Relaxed structures from a DFT study of an interstitial O2 molecule in amorphous In-Ga-Zn oxide (In:Ga:Zn = 5:1:3)

They can include metastable forms and reference structures, such as a clean host or a free molecule. Learned potentials proposed many of the starting structures, and made any amorphous part.

A periodic cell (Ga8In40O98Zn24, charge -1, net moment 1 μB), relaxed in r2SCAN:
170
Lattice="12.9704 0 0 0 12.9704 0 0 0 12.9704" pbc="T T T"
O 12.953 9.159 0.016
O 10.179 2.531 0.115
O 10.657 6.878 0.129
O 0.383 4.356 0.225
In 11.264 4.835 0.441
Zn 12.179 11.141 0.365
O 6.815 1.739 0.558
O 10.456 10.112 0.569
In 7.125 4.023 0.836
Zn 4.042 4.43 0.872
O 2.923 6.073 1.017
O 11.155 12.751 0.972
Zn 4.541 0.748 1.224
In 1.212 2.559 1.165
In 4.109 7.852 1.159
O 5.941 8.871 1.265
In 2.713 11.356 1.407
O 2.66 9.241 1.546
O 2.484 0.848 1.633
Zn 7.611 7.778 1.631
O 4.773 11.776 1.652
O 0.616 11.235 1.802
Zn 9.82 2.593 2.013
O 7.451 5.927 2.025
In 6.594 10.689 2.04
In 0.626 9.05 2.137
O 10.559 4.457 2.33
Ga 10.199 9.892 2.291
O 5.094 4.065 2.396
Zn 7.044 1.448 2.496
O 7.985 3.173 2.562
O 8.421 9.371 2.615
O 0.539 7 2.71
In 11.628 0.174 2.852
O 0.093 1.876 2.904
O 2.087 3.905 2.961
O 7.199 12.495 3.002
O 5.095 1.295 3.053
In 2.298 5.998 3.127
O 11.603 8.947 3.061
Zn 5.831 5.688 3.181
O 4.412 7.049 3.165
O 10.43 11.341 3.435
In 1.634 0.419 3.543
O 9.966 1.274 3.465
In 3.883 2.893 3.648
In 8.854 5.011 3.561
O 2.992 11.85 3.643
In 11.796 6.751 3.93
In 5.02 12.342 3.921
O 9.714 6.913 3.956
O 5.642 10.278 4.092
In 8.799 12.464 4.325
O 1.001 9.612 4.367
O 12.893 12.432 4.367
O 6.927 5.113 4.639
In 8.818 8.808 4.643
In 0.543 3.201 4.653
In 12.04 10.396 4.733
O 2.394 1.867 4.843
In 4.928 8.287 4.818
O 12.387 4.931 4.87
O 7.013 8.019 5.058
Zn 2.362 10.821 5.091
O 2.51 6.516 5.155
O 9.066 3.718 5.347
O 7.723 1.219 5.366
O 4.705 3.264 5.524
In 10.002 1.9 5.559
In 6.889 3.192 5.623
O 8.172 10.839 5.566
O 10.433 9.471 5.715
O 12.534 7.476 5.812
In 1.519 8.188 5.829
O 10.347 12.758 5.837
O 3.473 9.369 5.861
O 12.123 2.06 6.023
Zn 6.301 10.66 5.974
O 5.204 12.467 6.075
In 7.189 6.41 6.335
In 12.618 0.054 6.407
O 1.534 3.904 6.388
O 1.846 12.135 6.453
Ga 3.147 3.009 6.596
O 9.526 6.711 6.614
O 5.061 6.932 6.592
Zn 3.357 5.968 6.839
Zn 6.772 0.463 6.918
In 12.917 5.507 6.877
O 10.217 5.621 6.924
O 12.367 10.982 6.863
Zn 11.08 8.282 7.121
In 9.704 11.183 7.123
Zn 3.58 12.782 7.133
O 7.237 4.559 7.306
Zn 9.122 3.941 7.513
O 9.747 2.067 7.724
O 5.82 9.984 7.701
O 3.117 1.582 7.789
O 6.22 2.116 7.79
O 1.703 9.014 7.767
O 3.746 4.355 7.891
In 3.816 9.541 8.024
O 1.637 6.243 8.098
In 1.123 11.02 8.126
O 7.892 12.305 8.139
Zn 5.594 3.968 8.202
O 11.95 7.113 8.345
O 7.577 7.336 8.322
O 0.266 0.819 8.409
In 11.741 2.34 8.41
O 12.075 4.339 8.408
O 10.115 9.565 8.406
Zn 5.726 7.244 8.547
O 10.67 12.305 8.697
O 3.197 11.473 8.775
Ga 1.799 1.634 9.052
O 4.079 7.803 9.118
Zn 2.258 4.745 9.172
In 0.704 7.829 9.341
In 6.594 11.044 9.314
In 9.178 0.623 9.371
O 9.314 4.433 9.404
Zn 8.899 8.504 9.442
Zn 7.901 5.722 9.468
Zn 6.114 1.738 9.659
O 5.965 5.401 9.665
In 11.132 5.754 9.753
O 0.344 10.063 9.822
O 1.351 3.216 9.912
In 11.368 10.796 9.89
O 10.801 1.805 10.308
O 5.95 12.832 10.27
O 4.681 2.922 10.447
O 9.32 6.852 10.421
O 7.764 9.766 10.478
O 2.485 0.783 10.577
O 7.875 1.87 10.603
O 5.021 10.264 10.675
Ga 3.591 7.437 10.822
O 3.184 5.538 10.922
In 3.927 12.025 10.857
Ga 4.933 4.693 10.986
O 12.513 6.958 10.955
O 2.004 8.216 10.977
O 10.578 9.301 11.102
In 9.417 3.303 11.189
Zn 0.015 3.282 11.352
O 11.348 4.355 11.357
O 9.166 12.53 11.432
O 12.25 12.029 11.501
Ga 3.545 2.022 11.598
Zn 1.31 9.839 11.686
Zn 1.015 12.938 11.766
In 6.25 9.239 12.046
In 7.172 0.292 12.088
O 4.812 7.679 12.127
Ga 11.671 8.138 12.111
In 9.05 10.457 12.1
In 11.065 0.779 12.178
Ga 9.002 6.68 12.228
O 2.298 11.448 12.192
O 4.487 0.617 12.309
O 0.209 1.627 12.43
O 8.578 4.871 12.453
Zn 1.9 5.303 12.486
O 5.55 4.721 12.668
O 8.044 8.158 12.713
O 2.859 3.216 12.826
O 7.189 11.153 12.954

A periodic cell (Ga8In40O98Zn24, charge -1, net moment 1 μB), relaxed in HSE06:
170
Lattice="12.9704 0 0 0 12.9704 0 0 0 12.9704" pbc="T T T"
O 9.907 2.283 0.033
O 12.964 9.153 0.018
O 7.233 11.106 0.01
O 10.654 6.932 0.123
O 0.407 4.378 0.247
Zn 12.207 11.147 0.381
In 11.388 4.997 0.462
O 6.652 1.521 0.581
O 10.46 10.16 0.586
In 7.129 4.144 0.851
Zn 4.042 4.417 0.891
O 2.954 6.091 1.042
O 11.286 12.794 0.984
Zn 4.747 0.741 1.153
In 1.208 2.532 1.17
In 4.115 7.888 1.192
O 5.958 8.882 1.278
In 2.727 11.42 1.394
O 2.687 9.285 1.55
Zn 7.64 7.82 1.627
O 2.473 0.86 1.672
O 4.791 11.78 1.669
O 0.654 11.218 1.809
Zn 9.793 2.573 1.924
O 7.473 5.966 2.026
In 0.664 9.078 2.141
In 6.601 10.697 2.058
O 10.524 4.419 2.206
Ga 10.226 9.918 2.305
O 5.1 4.092 2.414
Zn 7.062 1.438 2.507
O 7.961 3.181 2.48
O 8.457 9.38 2.64
O 0.549 7.027 2.709
In 11.627 0.212 2.879
O 0.096 1.911 2.924
O 2.113 3.921 2.97
O 7.22 12.482 3.028
O 5.111 1.299 3.075
In 2.296 6.003 3.122
O 11.638 8.984 3.068
Zn 5.834 5.723 3.185
O 4.432 7.092 3.189
O 9.943 1.283 3.439
O 10.45 11.365 3.447
In 8.905 5.029 3.525
In 1.644 0.439 3.558
In 3.892 2.881 3.634
O 2.999 11.873 3.66
O 9.766 6.915 3.924
In 5.016 12.354 3.921
In 11.84 6.821 3.975
O 5.659 10.294 4.111
In 8.81 12.462 4.337
O 1.006 9.615 4.4
O 12.902 12.458 4.368
In 0.539 3.227 4.645
O 6.974 5.15 4.602
In 8.837 8.8 4.65
In 12.055 10.42 4.739
O 2.401 1.893 4.843
In 4.967 8.318 4.834
O 12.402 4.968 4.865
O 2.492 6.523 5.134
O 7.041 8.024 5.091
Zn 2.385 10.82 5.092
O 9.088 3.728 5.263
O 7.715 1.263 5.368
In 10.005 1.92 5.529
In 6.912 3.227 5.506
O 4.726 3.259 5.506
O 8.195 10.847 5.581
O 10.453 9.463 5.702
In 1.546 8.194 5.84
O 10.333 12.781 5.841
O 12.565 7.486 5.852
O 3.497 9.362 5.878
O 12.11 2.07 5.978
Zn 6.317 10.715 5.997
O 5.205 12.492 6.067
In 7.185 6.393 6.336
In 12.62 0.075 6.402
O 1.539 3.924 6.365
O 1.846 12.121 6.469
Ga 3.14 2.993 6.557
O 9.512 6.685 6.613
O 5.064 6.9 6.574
Zn 3.351 5.92 6.777
Zn 6.761 0.515 6.931
In 12.925 5.505 6.884
O 10.172 5.611 6.93
O 12.366 11.011 6.854
Zn 11.085 8.294 7.14
In 9.702 11.191 7.123
O 7.213 4.498 7.234
Zn 3.579 12.778 7.15
Zn 9.073 3.922 7.535
O 9.739 2.078 7.694
O 5.82 10.042 7.721
O 3.074 1.587 7.76
O 1.728 8.997 7.772
O 6.176 2.051 7.923
O 3.746 4.342 7.862
In 3.844 9.538 8.041
O 1.629 6.237 8.095
In 1.129 10.985 8.104
Zn 5.586 3.882 8.173
O 7.875 12.319 8.158
O 7.541 7.269 8.325
O 0.222 0.881 8.36
In 11.704 2.362 8.399
O 12.071 4.346 8.417
O 11.938 7.098 8.36
O 10.084 9.563 8.395
Zn 5.674 7.092 8.542
O 10.648 12.29 8.697
O 3.195 11.453 8.784
Ga 1.76 1.66 9.018
Zn 2.28 4.747 9.16
O 4.112 7.829 9.152
In 0.698 7.811 9.329
In 6.589 11.06 9.349
In 9.176 0.626 9.351
O 9.317 4.416 9.427
Zn 8.836 8.488 9.391
Zn 7.902 5.702 9.509
O 5.969 5.322 9.657
Zn 6.087 1.689 9.779
In 11.129 5.737 9.771
O 0.316 10.049 9.783
O 1.351 3.235 9.921
In 11.356 10.798 9.886
O 10.805 1.804 10.288
O 9.329 6.858 10.407
O 5.977 12.793 10.399
O 2.406 0.777 10.519
O 4.63 2.892 10.486
O 7.744 9.747 10.479
O 7.902 1.824 10.623
O 5.011 10.272 10.702
Ga 3.592 7.453 10.84
O 3.208 5.549 10.923
In 3.9 12.014 10.873
Ga 4.919 4.653 10.985
O 12.503 6.939 10.958
O 1.989 8.204 10.952
O 10.598 9.309 11.102
In 9.411 3.284 11.212
Zn 12.966 3.272 11.358
O 11.318 4.347 11.434
O 9.21 12.447 11.41
O 12.246 12.015 11.486
Ga 3.428 2.018 11.584
Zn 1.305 9.83 11.67
Zn 0.995 12.942 11.741
In 7.316 0.23 12.11
Ga 11.694 8.159 12.089
In 6.238 9.256 12.061
In 9.053 10.378 12.104
In 11.037 0.72 12.151
Ga 9.008 6.689 12.208
O 4.793 7.711 12.159
O 2.267 11.436 12.185
O 4.247 0.578 12.309
O 0.193 1.64 12.435
O 8.53 4.898 12.407
Zn 1.951 5.285 12.505
O 5.54 4.684 12.666
O 8.052 8.163 12.701
O 2.823 3.244 12.83

A periodic cell (Ga8In40O98Zn24, charge -2), relaxed in r2SCAN:
170
Lattice="12.9704 0 0 0 12.9704 0 0 0 12.9704" pbc="T T T"
O 12.962 9.166 0.013
O 10.208 2.536 0.117
O 10.69 6.892 0.12
O 0.401 4.343 0.24
In 11.285 4.845 0.426
Zn 12.189 11.145 0.377
O 6.874 1.758 0.535
O 10.454 10.161 0.593
In 7.143 4.032 0.816
Zn 4.073 4.443 0.85
O 2.942 6.064 1.042
O 11.217 12.783 0.994
Zn 4.509 0.719 1.242
In 1.214 2.546 1.205
In 4.136 7.849 1.179
O 5.967 8.874 1.27
In 2.715 11.34 1.429
Zn 7.641 7.786 1.638
O 2.676 9.228 1.563
O 2.473 0.821 1.674
O 4.775 11.756 1.662
O 0.624 11.217 1.82
Zn 9.84 2.603 2.017
O 7.447 5.931 2.006
In 0.642 9.048 2.136
In 6.609 10.687 2.058
O 10.588 4.468 2.321
Ga 10.202 9.932 2.314
O 5.113 4.07 2.389
Zn 7.048 1.459 2.47
O 7.999 3.185 2.553
O 0.524 6.981 2.62
O 8.43 9.386 2.636
In 11.649 0.17 2.892
O 5.103 1.286 3.033
O 0.124 1.867 2.972
O 2.09 3.887 3.002
O 7.207 12.511 2.995
In 2.28 5.988 3.101
O 11.615 8.975 3.056
Zn 5.851 5.683 3.193
O 4.453 7.051 3.169
O 9.988 1.293 3.473
In 8.863 5.026 3.543
O 10.443 11.364 3.462
In 1.652 0.397 3.607
In 3.911 2.894 3.631
O 3.001 11.821 3.666
In 11.784 6.763 3.819
O 9.719 6.942 3.78
In 5.029 12.332 3.923
O 5.633 10.265 4.086
In 8.806 12.492 4.323
O 1.039 9.533 4.39
O 12.906 12.398 4.397
In 8.858 8.748 4.642
In 0.584 3.202 4.74
O 6.97 5.18 4.657
O 12.468 4.972 4.82
In 4.945 8.243 4.847
In 12.083 10.325 4.777
O 2.461 1.859 4.862
O 2.527 6.479 5.105
Zn 2.402 10.735 5.098
O 7.028 8.11 5.178
O 9.094 3.752 5.321
O 7.752 1.255 5.379
O 4.768 3.222 5.499
In 10.007 1.933 5.575
In 6.937 3.241 5.624
O 8.156 10.907 5.566
O 12.428 7.587 5.706
O 10.392 9.544 5.728
In 1.496 8.083 5.899
O 3.493 9.298 5.899
O 10.349 12.801 5.856
O 12.132 2.07 6.042
Zn 6.311 10.62 5.958
O 5.231 12.47 6.058
In 12.557 0.032 6.418
In 7.306 6.455 6.399
O 1.884 12.081 6.432
Ga 3.242 2.886 6.59
O 1.548 3.683 6.568
O 5.084 6.857 6.582
O 9.482 6.86 6.615
In 12.473 5.719 6.801
Zn 3.373 5.9 6.778
Zn 6.769 0.485 6.904
O 12.364 10.964 6.877
O 10.238 5.666 7.059
In 9.652 11.229 7.122
Zn 3.613 12.694 7.129
Zn 10.859 8.308 7.165
O 7.256 4.566 7.323
Zn 9.185 4.04 7.505
O 9.811 2.146 7.739
O 5.808 10.039 7.709
O 3.204 1.488 7.822
O 6.225 2.124 7.804
O 3.713 4.315 7.846
O 1.48 6.304 7.827
O 1.705 9.032 7.774
In 3.828 9.521 8.06
In 1.124 11.034 8.124
Zn 5.57 3.966 8.179
O 7.896 12.357 8.155
O 0.289 0.75 8.382
In 11.824 2.368 8.42
O 12.192 4.395 8.425
O 7.472 7.332 8.427
O 11.898 7.252 8.364
O 9.995 9.636 8.445
Zn 1.635 4.473 8.471
Zn 5.617 7.079 8.549
O 10.685 12.336 8.677
O 3.195 11.458 8.801
Ga 1.839 1.537 9.034
O 4.016 7.767 9.127
In 0.72 7.829 9.311
In 6.605 11.07 9.317
In 9.213 0.674 9.355
O 9.312 4.435 9.446
Zn 8.796 8.495 9.419
Zn 7.878 5.7 9.495
Zn 6.126 1.748 9.668
O 5.936 5.34 9.667
In 11.092 5.795 9.726
O 1.236 3.119 9.792
O 0.327 10.086 9.815
In 11.351 10.809 9.876
O 10.857 1.821 10.31
O 5.96 12.844 10.292
O 9.309 6.878 10.424
O 4.671 2.883 10.464
O 7.756 9.795 10.504
O 2.492 0.766 10.606
O 7.905 1.875 10.602
O 5.029 10.27 10.668
O 12.523 6.954 10.924
Ga 3.564 7.413 10.854
O 1.995 8.249 10.949
In 3.933 12.015 10.873
Ga 4.849 4.669 10.971
O 3.192 5.568 11.042
O 10.603 9.32 11.118
In 9.447 3.309 11.203
Zn 0.022 3.263 11.344
O 11.379 4.376 11.34
O 9.2 12.538 11.435
O 12.256 12.033 11.507
Ga 3.56 1.998 11.629
Zn 1.292 9.862 11.661
Zn 1.019 12.934 11.793
In 7.203 0.293 12.086
O 4.801 7.729 12.14
Ga 11.704 8.139 12.086
In 6.254 9.258 12.055
In 9.063 10.456 12.104
In 11.078 0.775 12.184
Ga 9.026 6.701 12.234
O 2.301 11.445 12.212
O 4.498 0.592 12.337
O 0.23 1.631 12.449
O 8.626 4.888 12.475
Zn 1.906 5.282 12.485
O 5.569 4.694 12.633
O 8.068 8.178 12.722
O 2.876 3.177 12.868
O 7.205 11.168 12.968

A periodic cell (Ga8In40O98Zn24, charge -2), relaxed in HSE06:
170
Lattice="12.9704 0 0 0 12.9704 0 0 0 12.9704" pbc="T T T"
O 9.904 2.251 0.028
O 0.007 9.176 0.027
O 7.257 11.111 0.029
O 10.675 6.957 0.119
O 0.418 4.42 0.267
Zn 12.245 11.149 0.396
In 11.402 5.024 0.454
O 6.653 1.519 0.575
O 10.468 10.218 0.619
In 7.132 4.135 0.823
Zn 4.069 4.409 0.84
O 11.393 12.818 1.003
O 2.971 6.061 1.062
Zn 4.773 0.762 1.199
In 4.176 7.813 1.202
In 1.219 2.649 1.254
O 5.98 8.878 1.295
In 2.832 11.24 1.399
Zn 7.656 7.8 1.645
O 2.715 9.172 1.603
O 4.819 11.766 1.653
O 0.769 11.236 1.797
Zn 9.828 2.575 1.918
O 2.732 1.33 1.978
O 7.445 5.944 2.015
In 6.644 10.676 2.085
O 10.558 4.411 2.197
In 0.674 9.075 2.155
Ga 10.221 9.951 2.333
O 7.986 3.183 2.445
O 5.072 4.038 2.388
Zn 7.124 1.424 2.503
O 0.528 7.01 2.626
O 8.475 9.357 2.676
In 11.631 0.22 2.921
O 0.11 1.877 2.969
O 7.29 12.458 2.989
O 5.245 1.258 3.134
O 2.029 3.95 3.068
In 2.278 6.005 3.1
O 11.649 9.01 3.067
Zn 5.819 5.637 3.204
O 4.479 7.059 3.198
O 9.944 1.295 3.444
In 3.829 2.753 3.515
In 8.899 5.003 3.506
O 10.471 11.385 3.472
In 1.656 0.419 3.575
O 3.015 11.851 3.626
O 9.788 6.894 3.753
In 11.844 6.814 3.885
In 5.043 12.336 3.938
O 5.652 10.284 4.103
O 1.037 9.547 4.409
O 12.92 12.415 4.38
In 8.824 12.465 4.352
O 7 5.185 4.619
In 0.57 3.23 4.739
In 8.909 8.644 4.653
O 12.462 5.003 4.841
In 4.982 8.271 4.847
In 12.084 10.354 4.789
O 2.404 1.857 4.899
O 2.504 6.515 5.09
Zn 2.423 10.752 5.067
O 9.077 3.725 5.227
O 7.055 8.098 5.179
O 7.74 1.272 5.388
O 4.737 3.195 5.404
In 6.903 3.244 5.515
In 9.986 1.936 5.554
O 8.164 10.942 5.625
O 10.393 9.538 5.711
O 12.45 7.609 5.759
In 1.513 8.106 5.911
O 3.519 9.31 5.896
O 10.349 12.814 5.866
O 12.102 2.082 5.993
Zn 6.321 10.665 5.999
O 5.223 12.47 6.07
In 12.566 0.059 6.39
In 7.288 6.426 6.386
O 1.892 12.056 6.439
Ga 3.213 2.863 6.509
O 5.094 6.841 6.548
O 1.536 3.717 6.557
O 9.45 6.874 6.599
Zn 3.402 5.835 6.656
In 12.467 5.717 6.831
Zn 6.757 0.514 6.923
O 10.205 5.671 6.892
O 12.365 10.998 6.865
In 9.64 11.235 7.139
O 7.237 4.503 7.246
Zn 10.85 8.312 7.18
Zn 3.604 12.703 7.151
Zn 9.172 4.064 7.489
O 9.792 2.164 7.716
O 3.156 1.507 7.785
O 3.727 4.308 7.778
O 1.438 6.303 7.848
O 1.727 9.016 7.781
O 5.814 10.086 7.753
O 6.17 2.055 7.919
In 3.848 9.535 8.056
In 1.128 10.999 8.098
Zn 5.568 3.884 8.154
O 7.868 12.377 8.208
O 0.237 0.81 8.32
In 11.785 2.389 8.396
O 12.113 4.401 8.433
O 11.851 7.221 8.39
O 7.442 7.271 8.414
O 9.973 9.632 8.444
Zn 1.719 4.483 8.457
Zn 5.574 6.968 8.523
O 10.653 12.323 8.688
O 3.187 11.443 8.815
Ga 1.789 1.569 8.982
O 4.079 7.826 9.156
In 9.213 0.696 9.33
In 0.698 7.802 9.295
Zn 8.73 8.483 9.374
In 6.587 11.099 9.379
O 9.317 4.434 9.454
Zn 7.87 5.682 9.52
O 5.933 5.267 9.646
Zn 6.101 1.705 9.78
O 1.224 3.15 9.78
In 11.084 5.775 9.771
O 0.295 10.07 9.774
In 11.337 10.817 9.876
O 10.873 1.822 10.298
O 9.304 6.885 10.417
O 2.401 0.761 10.532
O 4.621 2.851 10.508
O 7.735 9.776 10.511
O 5.967 12.827 10.456
O 7.931 1.836 10.624
O 5.019 10.301 10.723
O 12.506 6.943 10.942
Ga 3.575 7.449 10.853
O 1.975 8.229 10.917
In 3.896 12.024 10.9
Ga 4.834 4.636 10.959
O 3.229 5.604 11.018
O 10.627 9.335 11.128
In 9.447 3.293 11.217
Zn 0.01 3.242 11.356
O 11.348 4.357 11.434
O 9.248 12.453 11.428
O 12.272 12.027 11.492
Ga 3.414 2.009 11.608
Zn 1.28 9.851 11.618
Zn 1.015 12.948 11.787
In 7.363 0.239 12.12
Ga 11.723 8.169 12.08
In 6.246 9.28 12.079
In 9.071 10.376 12.119
In 11.058 0.708 12.163
Ga 9.02 6.706 12.218
O 4.79 7.766 12.161
O 2.279 11.41 12.215
O 4.135 0.556 12.399
O 8.583 4.905 12.434
O 0.266 1.662 12.502
Zn 1.955 5.294 12.47
O 5.566 4.674 12.62
O 8.07 8.177 12.726
O 2.803 3.284 12.788

A periodic cell (Ga8In40O96Zn24), relaxed in r2SCAN:
168
Lattice="12.9704 0 0 0 12.9704 0 0 0 12.9704" pbc="T T T"
O 10.635 6.887 0.106
O 10.237 2.632 0.15
O 0.353 4.37 0.193
In 11.216 4.829 0.431
Zn 12.154 11.155 0.37
O 6.895 1.791 0.573
O 10.44 10.107 0.563
In 7.145 4.035 0.875
Zn 4.027 4.416 0.91
O 2.897 6.055 1.028
O 11.095 12.76 0.973
In 4.077 7.827 1.13
In 1.183 2.585 1.164
Zn 4.463 0.722 1.254
O 5.897 8.875 1.275
In 2.688 11.312 1.405
O 2.621 9.209 1.53
O 2.436 0.832 1.585
Zn 7.553 7.776 1.645
O 4.742 11.759 1.661
O 0.587 11.214 1.792
Zn 9.83 2.643 2.048
In 6.571 10.695 2.04
O 7.456 5.934 2.083
In 0.58 9.024 2.119
Ga 10.159 9.879 2.284
O 5.069 4.046 2.433
O 10.55 4.55 2.375
Zn 7.023 1.467 2.508
O 8.001 3.187 2.618
O 8.397 9.351 2.636
O 0.517 6.995 2.744
In 11.579 0.191 2.853
O 0.052 1.878 2.88
O 2.06 3.897 2.962
O 7.173 12.501 3.02
O 5.067 1.288 3.055
O 11.541 8.901 3.055
Zn 5.804 5.679 3.188
In 2.277 5.989 3.152
O 4.37 7.037 3.158
O 10.395 11.334 3.425
In 1.59 0.407 3.493
O 9.943 1.306 3.496
In 8.841 5.007 3.639
O 2.966 11.85 3.634
In 3.848 2.881 3.676
In 11.759 6.712 3.946
In 4.989 12.343 3.933
O 5.631 10.294 4.112
O 9.686 6.838 4.312
O 0.964 9.626 4.335
O 12.859 12.425 4.345
In 8.772 12.46 4.337
O 6.88 5.006 4.639
In 0.531 3.166 4.663
In 8.764 8.806 4.681
In 11.998 10.393 4.701
O 2.343 1.833 4.811
In 4.884 8.336 4.756
O 12.408 4.917 4.875
O 6.964 7.926 4.909
Zn 2.3 10.849 5.083
O 2.482 6.479 5.207
O 7.721 1.243 5.395
O 4.657 3.252 5.55
O 9.142 3.807 5.533
In 9.98 1.906 5.593
O 8.139 10.824 5.594
In 6.834 3.161 5.726
O 10.403 9.461 5.721
O 12.536 7.479 5.805
In 1.509 8.199 5.774
O 10.315 12.749 5.829
O 3.437 9.408 5.853
O 12.105 2.038 6.027
Zn 6.267 10.679 6.006
O 5.191 12.453 6.109
In 7.05 6.357 6.251
In 12.606 0.045 6.388
O 1.496 3.846 6.438
O 5.04 7.052 6.548
O 1.813 12.146 6.461
Ga 3.15 3.054 6.659
O 12.338 10.969 6.834
Zn 6.764 0.465 6.946
In 0.016 5.481 6.856
Zn 3.389 6.072 6.931
Zn 11.206 8.399 7.114
In 9.697 11.197 7.137
Zn 3.542 12.809 7.133
O 7.223 4.595 7.331
Zn 9.136 3.907 7.556
O 1.637 9.014 7.738
O 5.811 9.896 7.736
O 3.109 1.6 7.821
O 9.736 2.019 7.761
O 6.21 2.159 7.769
O 3.746 4.405 7.913
In 3.716 9.559 8.026
O 1.62 6.239 8.146
O 7.762 7.36 8.07
In 1.073 11.04 8.129
O 7.87 12.294 8.149
O 11.781 4.368 8.181
Zn 5.596 4.06 8.288
O 11.868 7.061 8.266
Zn 5.962 7.852 8.299
O 0.252 0.784 8.419
In 11.753 2.341 8.41
O 10.196 9.598 8.405
O 10.657 12.326 8.706
O 3.164 11.484 8.778
Ga 1.77 1.631 9.066
O 4.249 7.831 9.057
Zn 2.28 4.74 9.222
In 0.648 7.833 9.311
In 6.58 11.069 9.339
In 9.168 0.633 9.396
O 9.259 4.495 9.369
Zn 7.841 5.82 9.388
Zn 9.046 8.571 9.52
Zn 6.104 1.785 9.644
O 6.003 5.395 9.726
In 11.073 5.764 9.719
O 1.185 3.24 9.798
O 0.319 10.072 9.82
In 11.37 10.854 9.929
O 5.917 12.875 10.241
O 10.791 1.838 10.33
O 9.256 6.872 10.413
O 4.685 2.951 10.472
O 7.751 9.757 10.462
O 2.487 0.83 10.611
O 7.859 1.904 10.599
Ga 3.645 7.429 10.723
O 5.024 10.299 10.682
O 2.058 8.241 10.847
O 3.2 5.539 10.917
O 12.448 7.014 10.891
In 3.913 12.047 10.861
Ga 4.979 4.721 11.04
O 10.525 9.33 11.091
In 9.39 3.343 11.168
O 11.32 4.392 11.313
Zn 12.944 3.292 11.355
O 9.126 12.561 11.438
O 12.236 12.061 11.525
Ga 3.585 2.033 11.631
Zn 1.33 9.804 11.667
Zn 1.014 12.95 11.801
In 7.117 0.335 12.092
O 4.79 7.688 12.102
Ga 11.63 8.16 12.1
In 6.231 9.237 12.051
In 9.017 10.502 12.115
In 11.059 0.829 12.204
Ga 8.966 6.693 12.229
O 2.289 11.444 12.182
O 4.548 0.631 12.333
O 0.193 1.642 12.43
O 8.585 4.881 12.477
Zn 1.91 5.291 12.485
O 5.548 4.741 12.736
O 8.011 8.165 12.733
O 2.846 3.225 12.827
O 12.944 9.153 12.953
O 7.155 11.168 12.954
